Relaxed structures from a DFT study of a free-standing (110) film of 6 cation layers cut from tetragonal (P42/nmc) HfO2; indexed on a 3.6 × 3.6 × 5.2 Å cell, with 2 HCl taken up on each face per 26 Å² cell

They can include metastable forms, forms that only their symmetry keeps from distorting, and reference structures, such as a clean host or a free molecule. Many lattices were held, and may come from another functional. Learned potentials proposed many of the starting structures, and made any amorphous part.

A film (4 Cl, 4 H, 12 Hf and 24 O atoms), relaxed in r2SCAN+rVV10:
44
Lattice="5.0421 0 0 0 5.1571 0 0 0 31.2" pbc="T T F"
Cl 1.831 4.516 7.006
Cl 4.4 1.817 7.122
H 4.504 4.516 7.524
H 2.044 2.102 7.6
O 1.878 1.914 8.538
O 4.317 4.363 8.461
Hf 2.578 0.048 9.236
Hf 0.039 2.601 9.352
O 1.293 4.049 10.342
O 3.853 1.219 10.365
O 3.812 3.759 10.674
O 1.241 1.422 10.756
Hf 0.015 0.008 11.798
Hf 2.551 2.62 11.782
O 1.186 3.614 12.934
O 3.764 1.498 12.982
O 3.753 4.108 13.125
O 1.176 0.994 13.226
Hf 5.031 2.566 14.298
Hf 2.533 0.003 14.375
O 3.763 1.071 15.614
O 1.236 1.589 15.634
O 3.755 3.596 15.565
O 1.24 4.113 15.585
Hf 0.013 0.024 16.824
Hf 2.512 2.616 16.901
O 3.703 4.186 17.975
O 1.235 1.073 18.074
O 1.248 3.683 18.217
O 3.711 1.567 18.263
Hf 2.54 0.016 19.4
Hf 0.033 2.562 19.416
O 3.764 3.759 20.444
O 1.296 1.423 20.524
O 1.335 3.962 20.833
O 3.819 1.132 20.855
Hf 2.563 2.58 21.846
Hf 0.061 5.133 21.962
O 1.804 0.814 22.735
O 4.406 3.264 22.66
H 4.571 3.077 23.598
H 1.99 0.661 23.673
Cl 1.885 3.361 24.077
Cl 4.36 0.663 24.194

A film (4 Cl, 4 H, 12 Hf and 24 O atoms), relaxed in r2SCAN+rVV10:
44
Lattice="5.0421 0 0 0 5.1571 0 0 0 31.2" pbc="T T F"
Cl 2.028 0.383 7.03
Cl 4.55 2.314 7.023
H 2.131 2.945 7.647
H 4.644 4.901 7.648
O 1.964 3.132 8.582
O 4.481 4.715 8.584
Hf 4.98 2.789 9.329
Hf 2.461 5.057 9.334
O 3.694 1.331 10.289
O 1.17 1.359 10.282
O 1.166 3.948 10.698
O 3.69 3.894 10.711
Hf 4.954 0.206 11.665
Hf 2.422 2.468 11.654
O 1.734 0.745 12.651
O 4.222 1.937 12.674
O 1.734 3.344 13.351
O 4.303 4.555 13.389
Hf 5.024 2.728 14.338
Hf 2.468 5.045 14.367
O 1.253 1.422 15.346
O 3.734 1.157 15.57
O 3.661 3.658 15.563
O 1.187 4.005 15.745
Hf 4.897 0.007 16.781
Hf 2.426 2.511 16.84
O 1.23 1.008 17.871
O 3.751 3.992 17.987
O 3.676 1.397 18.226
O 1.294 3.576 18.314
Hf 2.435 5.086 19.345
Hf 4.942 2.546 19.39
O 1.208 1.322 20.381
O 3.618 3.704 20.444
O 3.713 1.08 20.851
O 1.166 3.86 20.852
Hf 2.396 2.481 21.809
Hf 4.914 5.014 21.96
O 1.594 0.752 22.687
O 4.187 3.189 22.672
H 1.776 0.618 23.629
H 4.348 2.994 23.609
Cl 1.667 3.295 24.033
Cl 4.153 0.59 24.177

A film (4 Cl, 4 H, 12 Hf and 24 O atoms), relaxed in r2SCAN+rVV10:
44
Lattice="5.0421 0 0 0 5.1571 0 0 0 32" pbc="T T F"
Cl 4.347 4.364 7.007
Cl 1.811 1.941 7.269
H 2.037 4.469 7.502
H 4.493 1.523 7.808
O 1.82 4.56 8.441
O 4.343 1.762 8.743
Hf 0.193 3.606 9.163
Hf 2.617 0.942 9.529
O 1.455 2.425 10.17
O 3.836 4.454 10.413
O 1.293 4.905 10.84
O 3.606 1.756 11.273
Hf 2.392 3.375 11.797
Hf 4.909 0.508 12.169
O 1.11 2.067 12.682
O 3.865 4.078 13.131
O 1.361 4.486 13.454
O 4.089 1.327 13.957
Hf 0.281 2.924 14.416
Hf 2.798 0.039 14.829
O 1.573 1.632 15.285
O 3.859 3.615 15.786
O 1.316 4.044 16.085
O 3.606 0.862 16.609
Hf 2.387 2.468 17.049
Hf 4.91 4.735 17.466
O 1.092 1.176 17.923
O 3.844 3.16 18.415
O 1.342 3.583 18.727
O 4.096 0.408 19.24
Hf 0.273 2.007 19.695
Hf 2.796 4.277 20.094
O 1.56 0.71 20.593
O 3.826 2.698 20.997
O 1.299 3.133 21.394
O 3.662 5.087 21.852
Hf 2.466 1.581 22.284
Hf 4.937 3.879 22.792
O 1.322 0.146 23.223
O 4.158 2.099 23.371
H 1.349 0.251 24.188
H 4.28 1.684 24.247
Cl 1.634 2.683 24.448
Cl 4.121 4.769 24.993
